Relaxed point defects in YInRh2 (Fm-3m)

Each is one defect in a periodic cell, named by the atoms that it adds and removes. Nearby atoms may have rearranged, and its site needn't be the most stable one. Unless it was free, the lattice is the bulk crystal's, which may come from another functional.

One Y vacancy (In12Rh24Y11), relaxed in r2SCAN:
47
Lattice="0 6.5987 -6.5987 0 -6.5987 -6.5987 -9.898 0 9.898" pbc="T T T"
Y -3.278 0 -9.917
Rh -1.635 -1.642 -8.24
Rh -1.635 1.642 -8.24
In 0 -3.361 -6.599
In -3.31 0 -6.602
Y 0 0 -6.599
In 0 3.361 -6.599
Rh -1.592 -4.997 -4.996
Rh -1.637 -1.641 -4.958
Rh -1.637 1.641 -4.958
Rh -1.592 4.997 -4.996
Rh -4.939 -1.651 -4.94
Rh -4.939 1.651 -4.94
Y -6.613 -3.28 -3.3
In -3.261 -3.303 -3.299
Y 0 -3.299 -3.299
In -6.664 0 -3.301
Y -3.29 0 -3.281
Y -6.613 3.28 -3.3
In -3.261 3.303 -3.299
Y 0 3.299 -3.299
In -0.003 0 -3.238
Rh -8.305 -1.604 -1.696
Rh -8.305 1.604 -1.696
Rh -4.949 -4.939 -1.65
Rh -4.949 -1.641 -1.65
Rh -1.593 -1.604 -1.603
Rh -4.949 1.641 -1.65
Rh -1.593 1.604 -1.603
Rh -4.949 4.939 -1.65
In -9.895 0 -0.062
In -6.637 -3.303 0
Y -3.285 -3.28 0
Y -6.608 0 -0.019
In -3.234 0 0.002
In -6.637 3.303 0
Y -3.285 3.28 0
Rh -4.959 -1.651 1.641
Rh -4.959 1.651 1.641
Rh -8.306 -4.997 1.697
Rh -8.261 -1.641 1.659
Rh -8.261 1.641 1.659
Rh -8.306 4.997 1.697
In -6.588 0 3.303
Rh -8.263 -1.642 4.941
Rh -8.263 1.642 4.941
Y -6.62 0 6.618
